Relaxed structures: P63/mmc Mg(10-11) on Pca21 ZrO2(110)

4 cells of Mg(10-11) on 2 of ZrO2(110), with [01-1-1] along [1-10]; the film is strained by +3.9% and −3.5% in the plane and +0.3% along its normal. The learned potential PET-MAD placed the film on the substrate, for up to three pairs of terminations. DFT then relaxed up to 6 Å on each side of the interface, with the rest of the substrate held and the rest of the film rigid, and the same atoms of each slab alone.

The interface (Mg40O80Zr40), relaxed in r2SCAN+rVV10:
160
Lattice="0 7.3101 0 -10.1708 0 0 0 0 43.2" pbc="T T F"
O -6.729 0.464 7.041
O -1.644 0.464 7.041
O -8.956 3.359 7.009
O -3.87 3.359 7.009
O -6.319 3.262 7.216
O -1.233 3.262 7.216
Zr -5.152 1.582 7.49
Zr -0.067 1.582 7.49
Zr -10.133 4.946 7.457
Zr -5.048 4.946 7.457
O -9.315 6.869 7.551
O -4.23 6.869 7.551
O -6.858 5.369 8.37
O -1.773 5.369 8.37
Zr -7.617 3.383 8.794
Zr -2.532 3.383 8.794
Zr -7.601 7.21 8.806
Zr -2.515 7.21 8.806
O -8.891 1.692 9.118
O -3.805 1.692 9.118
O -6.326 1.618 9.239
O -1.24 1.618 9.239
O -9.399 4.556 9.231
O -4.314 4.556 9.231
O -8.907 6.861 10.611
O -3.821 6.861 10.611
O -6.909 3.972 10.66
O -1.823 3.972 10.66
O -6.36 6.755 10.775
O -1.275 6.755 10.775
Zr -10.14 1.262 10.926
Zr -5.055 1.262 10.926
Zr -5.103 5.088 11.07
Zr -0.018 5.088 11.07
O -9.458 3.098 11.525
O -4.373 3.098 11.525
O -6.919 1.59 11.977
O -1.833 1.59 11.977
Zr -7.62 6.93 12.489
Zr -2.534 6.93 12.489
Zr -7.62 3.395 12.614
Zr -2.534 3.395 12.614
O -8.899 5.247 12.741
O -3.814 5.247 12.741
O -9.462 0.697 12.835
O -4.376 0.697 12.835
O -6.357 5.114 12.868
O -1.271 5.114 12.868
O -6.919 0.184 14.318
O -1.833 0.184 14.318
O -8.899 3.077 14.286
O -3.814 3.077 14.286
O -6.357 2.944 14.413
O -1.271 2.944 14.413
Zr -10.163 4.796 14.54
Zr -5.077 4.796 14.54
Zr -10.163 1.261 14.665
Zr -5.077 1.261 14.665
O -9.462 6.601 15.177
O -4.376 6.601 15.177
O -6.919 5.098 15.629
O -1.833 5.098 15.629
Zr -7.62 3.129 16.141
Zr -2.534 3.129 16.141
Zr -7.62 6.904 16.266
Zr -2.534 6.904 16.266
O -8.899 1.446 16.393
O -3.814 1.446 16.393
O -6.357 1.312 16.52
O -1.271 1.312 16.52
O -9.462 4.205 16.488
O -4.376 4.205 16.488
O -8.899 6.585 17.938
O -3.814 6.585 17.938
O -6.919 3.693 17.971
O -1.833 3.693 17.971
O -6.357 6.452 18.066
O -1.271 6.452 18.066
Zr -10.163 0.994 18.192
Zr -5.077 0.994 18.192
Zr -10.163 4.769 18.317
Zr -5.077 4.769 18.317
O -9.462 2.799 18.829
O -4.376 2.799 18.829
O -6.911 1.3 19.279
O -1.825 1.3 19.284
Zr -7.63 6.629 19.766
Zr -2.546 6.63 19.769
Zr -7.623 3.112 19.908
Zr -2.541 3.114 19.91
O -8.912 4.962 20.043
O -3.827 4.962 20.045
O -9.445 0.42 20.144
O -4.361 0.419 20.148
O -6.371 4.824 20.182
O -1.286 4.827 20.176
O -8.912 2.804 21.579
O -3.829 2.801 21.589
O -6.867 7.163 21.584
O -1.792 7.167 21.594
O -6.385 2.679 21.702
O -1.299 2.682 21.696
Zr -5.099 4.505 21.91
Zr -0.016 4.501 21.895
Zr -5.107 1.008 21.977
Zr -0.029 1.015 21.964
O -9.465 6.33 22.483
O -4.369 6.329 22.501
O -1.807 4.819 23.049
O -6.88 4.822 23.084
Zr -7.681 2.857 23.417
Zr -2.599 2.867 23.422
Zr -7.682 6.706 23.441
Zr -2.576 6.707 23.46
O -8.928 1.163 23.628
O -3.834 1.154 23.66
O -6.4 1.053 23.799
O -1.316 1.068 23.804
O -9.445 3.918 23.784
O -4.392 3.903 23.802
Mg -5.053 1.03 25.332
Mg -0.002 1.026 25.35
Mg -5.056 4.492 25.589
Mg -9.962 4.553 25.569
Mg -7.657 6.494 26.534
Mg -2.41 2.982 26.561
Mg -2.42 6.173 26.591
Mg -7.501 2.638 26.656
Mg -4.95 6.58 28.279
Mg -10.005 2.871 28.356
Mg -5.073 2.531 28.534
Mg -0.045 6.16 28.642
Mg -2.311 1.05 28.691
Mg -7.376 4.738 28.754
Mg -7.713 0.694 29.027
Mg -2.661 4.362 29.061
Mg -0.07 1.093 30.989
Mg -7.698 2.92 30.989
Mg -5.155 4.748 30.989
Mg -2.612 6.575 30.989
Mg -5.641 0.502 31.372
Mg -3.098 2.329 31.372
Mg -0.555 4.157 31.372
Mg -8.183 5.985 31.372
Mg -8.146 0.978 33.417
Mg -5.603 2.805 33.417
Mg -3.06 4.633 33.417
Mg -0.518 6.46 33.417
Mg -3.517 0.42 33.799
Mg -0.974 2.248 33.799
Mg -8.602 4.075 33.799
Mg -6.059 5.903 33.799
Mg -6.077 0.866 35.892
Mg -3.534 2.693 35.892
Mg -0.991 4.521 35.892
Mg -8.62 6.348 35.892
Mg -1.334 0.348 36.197
Mg -8.962 2.176 36.197
Mg -6.419 4.003 36.197
Mg -3.876 5.831 36.197

The strained slab of P63/mmc Mg(10-11) alone (Mg40), relaxed in r2SCAN+rVV10:
40
Lattice="0 7.3101 0 -10.1708 0 0 0 0 24" pbc="T T F"
Mg -4.513 1.346 7
Mg -1.971 3.174 7
Mg -9.599 5.001 7
Mg -7.056 6.829 7
Mg -9.947 0.818 7.316
Mg -7.404 2.646 7.316
Mg -4.861 4.473 7.316
Mg -2.319 6.301 7.316
Mg -2.321 1.271 9.366
Mg -9.95 3.098 9.366
Mg -7.407 4.926 9.366
Mg -4.864 6.753 9.366
Mg -7.847 0.719 9.758
Mg -5.304 2.546 9.758
Mg -2.762 4.374 9.758
Mg -0.219 6.201 9.758
Mg -0.189 1.198 11.813
Mg -7.817 3.025 11.813
Mg -5.274 4.853 11.813
Mg -2.731 6.68 11.813
Mg -5.759 0.607 12.196
Mg -3.217 2.434 12.196
Mg -0.674 4.262 12.196
Mg -8.302 6.089 12.196
Mg -8.265 1.082 14.241
Mg -5.722 2.91 14.241
Mg -3.179 4.737 14.241
Mg -0.637 6.565 14.241
Mg -3.635 0.525 14.623
Mg -1.093 2.353 14.623
Mg -8.721 4.18 14.623
Mg -6.178 6.008 14.623
Mg -6.196 0.971 16.716
Mg -3.653 2.798 16.716
Mg -1.11 4.626 16.716
Mg -8.738 6.453 16.716
Mg -1.453 0.453 17.021
Mg -9.081 2.28 17.021
Mg -6.538 4.108 17.021
Mg -3.995 5.935 17.021

The interface (Mg40O80Zr40), relaxed in r2SCAN+rVV10:
160
Lattice="0 7.3101 0 -10.1708 0 0 0 0 43.2" pbc="T T F"
O -7.349 5.507 6.77
O -2.263 5.507 6.77
Zr -7.817 3.627 7.537
Zr -2.732 3.627 7.537
O -6.318 1.583 7.64
O -1.233 1.583 7.64
O -8.8 1.667 7.658
O -3.714 1.667 7.658
Zr -7.548 7.285 7.702
Zr -2.463 7.285 7.702
O -9.598 4.38 7.801
O -4.513 4.38 7.801
O -7.006 4.057 9.241
O -1.921 4.057 9.241
O -8.927 6.842 9.158
O -3.842 6.842 9.158
Zr -10.154 1.344 9.276
Zr -5.069 1.344 9.276
O -6.351 6.774 9.334
O -1.265 6.774 9.334
Zr -10.163 5.056 9.596
Zr -5.078 5.056 9.596
O -9.506 3.089 10.12
O -4.421 3.089 10.12
O -6.958 1.618 10.485
O -1.873 1.618 10.485
Zr -7.651 6.98 11.073
Zr -2.566 6.98 11.073
Zr -7.636 3.383 11.202
Zr -2.551 3.383 11.202
O -8.896 5.254 11.31
O -3.811 5.254 11.31
O -9.47 0.701 11.38
O -4.384 0.701 11.38
O -6.359 5.104 11.425
O -1.274 5.104 11.425
O -8.899 3.077 12.842
O -3.814 3.077 12.842
O -6.919 0.184 12.874
O -1.833 0.184 12.874
O -6.357 2.944 12.969
O -1.271 2.944 12.969
Zr -10.163 4.796 13.096
Zr -5.077 4.796 13.096
Zr -10.163 1.261 13.221
Zr -5.077 1.261 13.221
O -9.462 6.601 13.733
O -4.376 6.601 13.733
O -6.919 5.098 14.185
O -1.833 5.098 14.185
Zr -7.62 3.129 14.697
Zr -2.534 3.129 14.697
Zr -7.62 6.904 14.822
Zr -2.534 6.904 14.822
O -8.899 1.446 14.949
O -3.814 1.446 14.949
O -9.462 4.205 15.044
O -4.376 4.205 15.044
O -6.357 1.312 15.076
O -1.271 1.312 15.076
O -6.919 3.693 16.526
O -1.833 3.693 16.526
O -8.899 6.585 16.494
O -3.814 6.585 16.494
O -6.357 6.452 16.622
O -1.271 6.452 16.622
Zr -10.163 0.994 16.748
Zr -5.077 0.994 16.748
Zr -10.163 4.769 16.873
Zr -5.077 4.769 16.873
O -9.462 2.799 17.385
O -4.376 2.799 17.385
O -6.919 1.297 17.837
O -1.833 1.297 17.837
Zr -7.62 6.637 18.349
Zr -2.534 6.637 18.349
Zr -7.62 3.102 18.474
Zr -2.534 3.102 18.474
O -8.899 4.954 18.601
O -3.814 4.954 18.601
O -9.462 0.403 18.696
O -4.376 0.403 18.696
O -6.357 4.821 18.729
O -1.271 4.821 18.729
O -8.896 2.79 20.139
O -3.812 2.793 20.138
O -6.929 7.196 20.18
O -1.846 7.194 20.185
O -6.356 2.654 20.275
O -1.271 2.653 20.271
Zr -10.166 4.496 20.387
Zr -5.082 4.496 20.392
Zr -5.094 0.964 20.5
Zr -0.007 0.964 20.505
O -9.488 6.3 21.045
O -4.406 6.298 21.061
O -6.899 4.8 21.523
O -1.812 4.801 21.522
Zr -2.544 2.849 22.016
Zr -7.631 2.852 22.023
O -8.909 1.164 22.221
O -3.818 1.16 22.209
Zr -7.653 6.601 22.157
Zr -2.562 6.606 22.16
O -9.447 3.893 22.339
O -4.365 3.89 22.347
O -6.39 1.048 22.39
O -1.303 1.049 22.396
O -8.911 6.331 23.831
Zr -10.169 0.606 23.944
Zr -5.092 0.605 23.919
O -7.053 3.416 23.911
O -1.95 3.411 23.897
O -6.391 6.228 23.884
O -1.316 6.229 23.878
O -3.826 6.336 23.88
Zr -0.195 4.448 24.045
Zr -5.29 4.431 24.06
O -4.572 2.422 24.818
O -9.712 2.435 24.859
Mg -2.572 6.44 25.614
Mg -7.521 6.587 25.615
Mg -2.797 2.959 25.687
Mg -7.996 3.118 25.756
Mg -5.44 1.744 26.636
Mg -0.19 1.478 26.761
Mg -10.074 5.512 26.875
Mg -5.049 5.003 27.031
Mg -2.528 1.692 28.648
Mg -7.864 1.258 28.744
Mg -7.558 5.303 28.67
Mg -2.639 4.929 28.828
Mg -10.047 3.477 28.949
Mg -4.978 7.216 28.923
Mg -5.319 3.027 29.284
Mg -0.257 6.789 29.358
Mg -0.219 1.665 31.236
Mg -7.847 3.492 31.236
Mg -5.305 5.32 31.236
Mg -2.762 7.147 31.236
Mg -5.79 1.074 31.619
Mg -3.248 2.902 31.619
Mg -0.705 4.729 31.619
Mg -8.333 6.557 31.619
Mg -8.296 1.55 33.664
Mg -5.753 3.377 33.664
Mg -3.21 5.205 33.664
Mg -0.667 7.032 33.664
Mg -3.666 0.992 34.047
Mg -1.123 2.82 34.047
Mg -8.752 4.647 34.047
Mg -6.209 6.475 34.047
Mg -6.226 1.438 36.139
Mg -3.684 3.265 36.139
Mg -1.141 5.093 36.139
Mg -8.769 6.92 36.139
Mg -1.483 0.92 36.445
Mg -9.111 2.748 36.445
Mg -6.569 4.575 36.445
Mg -4.026 6.403 36.445
